Relaxed surfaces of Ti2VC3 (Immm)

Miller indices refer to the conventional cell with roughly a = 3.0 Å, b = 4.3 Å, c = 9.1 Å. A slab's termination, or an adsorbate's site, needn't be the most stable one. Unless it was free, the lattice is the bulk crystal's, which may come from another functional.

A (010) slab (12 C, 8 Ti and 4 V atoms), relaxed in RPBE:
24
Lattice="3.0364 0 0 0 9.1228 0 0 0 21.1366" pbc="T T F"
C 1.518 1.46 7.31
C 1.518 4.561 7.303
C 1.518 7.663 7.31
Ti 0 3.023 7.404
Ti 0 6.1 7.404
V 0 0 7.538
C 0 0 9.494
Ti 1.518 1.545 9.524
C 0 3.076 9.472
V 1.518 4.561 9.512
C 0 6.047 9.472
Ti 1.518 7.578 9.524
V 0 0 11.624
Ti 0 3.016 11.612
C 1.518 4.561 11.643
Ti 0 6.107 11.612
C 1.518 1.486 11.665
C 1.518 7.637 11.665
V 1.518 4.561 13.598
Ti 1.518 1.539 13.733
Ti 1.518 7.584 13.733
C 0 0 13.834
C 0 3.101 13.826
C 0 6.022 13.826

A (010) slab with N added as an adsorbate (24 C, 1 N, 16 Ti and 8 V atoms), relaxed in RPBE with the first 24 atoms held:
49
Lattice="6.0728 0 0 0 9.1228 0 0 0 21.1366" pbc="T T F"
C 1.518 1.46 6.06
C 4.555 1.46 6.06
C 1.518 4.561 6.053
C 4.555 4.561 6.053
C 1.518 7.663 6.06
C 4.555 7.663 6.06
Ti 0 3.023 6.154
Ti 3.036 3.023 6.154
Ti 0 6.1 6.154
Ti 3.036 6.1 6.154
V 0 0 6.288
V 3.036 0 6.288
C 0 0 8.244
C 3.036 0 8.244
C 0 3.076 8.222
C 3.036 3.076 8.222
C 0 6.047 8.222
C 3.036 6.047 8.222
Ti 1.518 1.545 8.274
Ti 4.555 1.545 8.274
V 1.518 4.561 8.262
V 4.555 4.561 8.262
Ti 1.518 7.578 8.274
Ti 4.555 7.578 8.274
Ti 3.036 3.015 10.341
Ti 0 6.115 10.339
V 3.036 9.115 10.349
C 1.517 1.485 10.404
C 4.556 1.485 10.404
Ti 0 3.027 10.354
C 1.516 4.563 10.387
C 4.557 4.563 10.387
Ti 3.036 6.108 10.367
C 1.519 7.634 10.425
C 4.553 7.634 10.425
V 0 9.12 10.411
V 1.576 4.493 12.342
V 4.497 4.493 12.342
C 0 0.085 12.52
Ti 1.511 1.536 12.465
Ti 4.562 1.536 12.465
Ti 1.568 7.628 12.525
Ti 4.505 7.628 12.525
C 0 3.096 12.572
C 3.036 3.12 12.571
C 3.036 6.016 12.58
C 3.036 9.119 12.622
C 0 5.947 12.92
N 0 6.871 13.801

A (010) slab with N added as an adsorbate (24 C, 1 N, 16 Ti and 8 V atoms), relaxed in RPBE with the first 24 atoms held:
49
Lattice="6.0728 0 0 0 9.1228 0 0 0 21.1366" pbc="T T F"
C 1.518 1.46 6.06
C 4.555 1.46 6.06
C 1.518 4.561 6.053
C 4.555 4.561 6.053
C 1.518 7.663 6.06
C 4.555 7.663 6.06
Ti 0 3.023 6.154
Ti 3.036 3.023 6.154
Ti 0 6.1 6.154
Ti 3.036 6.1 6.154
V 0 0 6.288
V 3.036 0 6.288
C 0 0 8.244
C 3.036 0 8.244
C 0 3.076 8.222
C 3.036 3.076 8.222
C 0 6.047 8.222
C 3.036 6.047 8.222
Ti 1.518 1.545 8.274
Ti 4.555 1.545 8.274
V 1.518 4.561 8.262
V 4.555 4.561 8.262
Ti 1.518 7.578 8.274
Ti 4.555 7.578 8.274
Ti 0.012 3.02 10.345
Ti 3.036 6.102 10.342
V 3.033 9.117 10.338
V 0.003 0.001 10.369
C 1.509 1.484 10.42
C 4.562 1.483 10.411
Ti 3.029 3.019 10.379
C 1.515 4.568 10.39
C 4.558 4.559 10.381
Ti 0.004 6.102 10.358
C 1.517 7.639 10.407
C 4.555 7.635 10.409
V 4.482 4.592 12.335
V 1.565 4.655 12.393
Ti 1.54 1.459 12.519
Ti 4.513 1.471 12.468
C 3.123 3.111 12.533
Ti 1.514 7.587 12.475
Ti 4.561 7.581 12.474
C 0.012 6.029 12.59
C 3.031 6.023 12.582
C 0 9.109 12.572
C 3.038 9.111 12.63
C 6.022 3.126 12.869
N 0.907 3.13 13.726

A (010) slab with N added as an adsorbate (24 C, 1 N, 16 Ti and 8 V atoms), relaxed in RPBE with the first 24 atoms held:
49
Lattice="6.0728 0 0 0 9.1228 0 0 0 21.1366" pbc="T T F"
C 1.518 1.46 6.06
C 4.555 1.46 6.06
C 1.518 4.561 6.053
C 4.555 4.561 6.053
C 1.518 7.663 6.06
C 4.555 7.663 6.06
Ti 0 3.023 6.154
Ti 3.036 3.023 6.154
Ti 0 6.1 6.154
Ti 3.036 6.1 6.154
V 0 0 6.288
V 3.036 0 6.288
C 0 0 8.244
C 3.036 0 8.244
C 0 3.076 8.222
C 3.036 3.076 8.222
C 0 6.047 8.222
C 3.036 6.047 8.222
Ti 1.518 1.545 8.274
Ti 4.555 1.545 8.274
V 1.518 4.561 8.262
V 4.555 4.561 8.262
Ti 1.518 7.578 8.274
Ti 4.555 7.578 8.274
V 6.072 0.003 10.241
C 1.512 1.479 10.441
C 4.568 1.476 10.423
Ti 0.005 3.004 10.36
Ti 3.041 3.014 10.35
C 1.52 4.56 10.385
C 4.558 4.561 10.386
Ti 0.003 6.125 10.37
Ti 3.034 6.109 10.354
C 1.506 7.649 10.437
C 4.563 7.643 10.443
V 3.025 9.113 10.428
V 1.505 4.546 12.334
V 4.576 4.558 12.332
Ti 1.567 1.608 12.517
Ti 4.521 1.6 12.497
Ti 4.517 7.517 12.518
C 3.056 0.002 12.556
C 3.011 3.093 12.587
C 6.071 3.124 12.562
C 0.001 5.982 12.552
C 3.054 6.036 12.599
Ti 1.58 7.493 12.55
C 5.872 0.202 13.407
N 0.496 8.554 14.058

A (010) slab (24 C, 16 Ti and 8 V atoms), relaxed in RPBE with the first 24 atoms held:
48
Lattice="6.0728 0 0 0 9.1228 0 0 0 21.1366" pbc="T T F"
C 1.518 1.46 6.06
C 4.555 1.46 6.06
C 1.518 4.561 6.053
C 4.555 4.561 6.053
C 1.518 7.663 6.06
C 4.555 7.663 6.06
Ti 0 3.023 6.154
Ti 3.036 3.023 6.154
Ti 0 6.1 6.154
Ti 3.036 6.1 6.154
V 0 0 6.288
V 3.036 0 6.288
C 0 0 8.244
C 3.036 0 8.244
C 0 3.076 8.222
C 3.036 3.076 8.222
C 0 6.047 8.222
C 3.036 6.047 8.222
Ti 1.518 1.545 8.274
Ti 4.555 1.545 8.274
V 1.518 4.561 8.262
V 4.555 4.561 8.262
Ti 1.518 7.578 8.274
Ti 4.555 7.578 8.274
V 0 0.001 10.373
V 3.036 0.001 10.373
C 1.518 1.486 10.415
C 4.555 1.486 10.415
Ti 0 3.019 10.363
Ti 3.036 3.018 10.363
C 1.518 4.562 10.392
C 4.554 4.562 10.392
Ti 0 6.106 10.364
Ti 3.036 6.106 10.363
C 1.518 7.638 10.415
C 4.554 7.638 10.415
V 1.518 4.562 12.349
V 4.555 4.562 12.349
Ti 1.518 1.54 12.483
Ti 4.555 1.54 12.483
Ti 1.518 7.585 12.482
Ti 4.555 7.585 12.482
C 0 0.001 12.584
C 3.036 0.001 12.584
C 0 3.103 12.577
C 3.036 3.102 12.576
C 0 6.023 12.576
C 3.036 6.023 12.577

A (103) slab (12 C, 8 Ti and 4 V atoms), relaxed in RPBE:
24
Lattice="4.2911 0 0 -2.1455 6.446 0 0 0 21.1948" pbc="T T F"
C 0 2.109 7.307
C 2.146 4.341 7.338
Ti 2.146 2.136 7.443
Ti 0 4.315 7.436
C 0 6.437 7.354
V 2.146 6.431 7.538
Ti 0 2.164 9.545
C 2.146 2.18 9.529
C 0 4.295 9.509
C 2.146 6.429 9.484
Ti 2.146 0.015 9.552
V 2.146 4.27 9.557
V 2.146 2.185 11.638
Ti 2.146 6.441 11.643
C 2.146 0.027 11.711
C 0 2.16 11.686
Ti 0 4.292 11.65
C 2.146 4.275 11.666
V 2.146 0.025 13.657
C 0 0.018 13.841
Ti 0 2.14 13.759
Ti 2.146 4.32 13.752
C 2.146 2.114 13.857
C 0 4.347 13.888

A (103) slab with N added as an adsorbate (24 C, 1 N, 16 Ti and 8 V atoms), relaxed in RPBE with the first 24 atoms held:
49
Lattice="2.1455 6.446 0 -8.5821 0 0 0 0 21.1948" pbc="T T F"
C -4.291 2.109 6.057
C 0 2.109 6.057
C -6.437 4.341 6.088
C -2.146 4.341 6.088
C -4.291 6.437 6.104
C 0 6.437 6.104
Ti -6.437 2.136 6.193
Ti -2.146 2.136 6.193
Ti -4.291 4.315 6.186
Ti 0 4.315 6.186
V -6.437 6.431 6.288
V -2.146 6.431 6.288
C -6.437 6.429 8.234
C -2.146 6.429 8.234
Ti -6.437 0.015 8.302
Ti -2.146 0.015 8.302
C -6.437 2.18 8.279
Ti -4.291 2.164 8.295
C -2.146 2.18 8.279
Ti 0 2.164 8.295
V -6.437 4.27 8.307
C -4.291 4.295 8.259
V -2.146 4.27 8.307
C 0 4.295 8.259
C -6.434 0.031 10.445
V -6.444 2.192 10.379
C -4.3 2.159 10.418
V -2.126 2.192 10.407
C 0.008 2.168 10.437
C -6.444 4.277 10.423
Ti -4.287 4.291 10.378
C -2.142 4.278 10.423
Ti -0.008 4.289 10.367
Ti -2.149 6.439 10.382
Ti 2.144 6.44 10.388
C -2.147 0.022 10.454
V -6.425 0.038 12.389
V -2.158 0.108 12.392
Ti -4.31 2.128 12.482
Ti 0.035 2.089 12.547
Ti -6.36 4.329 12.493
Ti -2.23 4.334 12.54
C -4.311 0.025 12.581
C 0.006 0.026 12.603
C -6.436 2.106 12.587
C -2.208 2.066 12.556
C -4.295 4.352 12.638
C 0.02 4.409 12.965
N -0.593 3.697 13.835

A (103) slab with N added as an adsorbate (24 C, 1 N, 16 Ti and 8 V atoms), relaxed in RPBE with the first 24 atoms held:
49
Lattice="2.1455 6.446 0 -8.5821 0 0 0 0 21.1948" pbc="T T F"
C -4.291 2.109 6.057
C 0 2.109 6.057
C -6.437 4.341 6.088
C -2.146 4.341 6.088
C -4.291 6.437 6.104
C 0 6.437 6.104
Ti -6.437 2.136 6.193
Ti -2.146 2.136 6.193
Ti -4.291 4.315 6.186
Ti 0 4.315 6.186
V -6.437 6.431 6.288
V -2.146 6.431 6.288
C -6.437 6.429 8.234
C -2.146 6.429 8.234
Ti -6.437 0.015 8.302
Ti -2.146 0.015 8.302
C -6.437 2.18 8.279
Ti -4.291 2.164 8.295
C -2.146 2.18 8.279
Ti 0 2.164 8.295
V -6.437 4.27 8.307
C -4.291 4.295 8.259
V -2.146 4.27 8.307
C 0 4.295 8.259
C -6.435 0.029 10.444
V -6.432 2.194 10.374
C -4.299 2.159 10.421
V -2.134 2.177 10.384
C 0.002 2.166 10.432
C -6.443 4.273 10.425
Ti -4.294 4.292 10.377
C -2.143 4.278 10.418
Ti 0.004 4.304 10.373
Ti -2.143 6.442 10.382
Ti 2.137 6.43 10.401
C -2.158 0.029 10.461
V -6.439 0.037 12.385
V -2.223 0.117 12.452
Ti -4.311 2.137 12.493
Ti 0.022 2.083 12.494
Ti -6.361 4.297 12.536
Ti -2.227 4.309 12.488
C -4.29 0.031 12.585
C -8.485 0.054 12.569
C -6.429 2.116 12.592
C -2.166 2.105 12.609
C -4.284 4.338 12.639
C -0.032 4.303 12.924
N 0.593 5.077 13.751

A (103) slab with N added as an adsorbate (24 C, 1 N, 16 Ti and 8 V atoms), relaxed in RPBE with the first 24 atoms held:
49
Lattice="2.1455 6.446 0 -8.5821 0 0 0 0 21.1948" pbc="T T F"
C -4.291 2.109 6.057
C 0 2.109 6.057
C -6.437 4.341 6.088
C -2.146 4.341 6.088
C -4.291 6.437 6.104
C 0 6.437 6.104
Ti -6.437 2.136 6.193
Ti -2.146 2.136 6.193
Ti -4.291 4.315 6.186
Ti 0 4.315 6.186
V -6.437 6.431 6.288
V -2.146 6.431 6.288
C -6.437 6.429 8.234
C -2.146 6.429 8.234
Ti -6.437 0.015 8.302
Ti -2.146 0.015 8.302
C -6.437 2.18 8.279
Ti -4.291 2.164 8.295
C -2.146 2.18 8.279
Ti 0 2.164 8.295
V -6.437 4.27 8.307
C -4.291 4.295 8.259
V -2.146 4.27 8.307
C 0 4.295 8.259
V -6.437 2.171 10.285
Ti -8.573 0.003 10.395
Ti -4.298 0.006 10.381
C -2.148 0.028 10.441
V -2.147 2.188 10.366
C -6.437 4.261 10.434
Ti -4.308 4.288 10.404
C -2.144 4.278 10.389
Ti 0.017 4.283 10.403
C -6.433 0.044 10.459
C -4.3 2.161 10.452
C 0.011 2.158 10.46
V -2.172 0.014 12.383
V -4.245 6.38 12.432
Ti -0.092 2.144 12.537
Ti -4.205 2.155 12.53
Ti -2.132 4.34 12.467
C -4.272 0.011 12.582
C -0.034 0.011 12.612
C -2.152 2.119 12.601
Ti -6.457 4.431 12.565
C -4.271 4.379 12.612
C -0.026 4.383 12.598
C -6.447 1.757 13.366
N -6.496 2.802 14.006
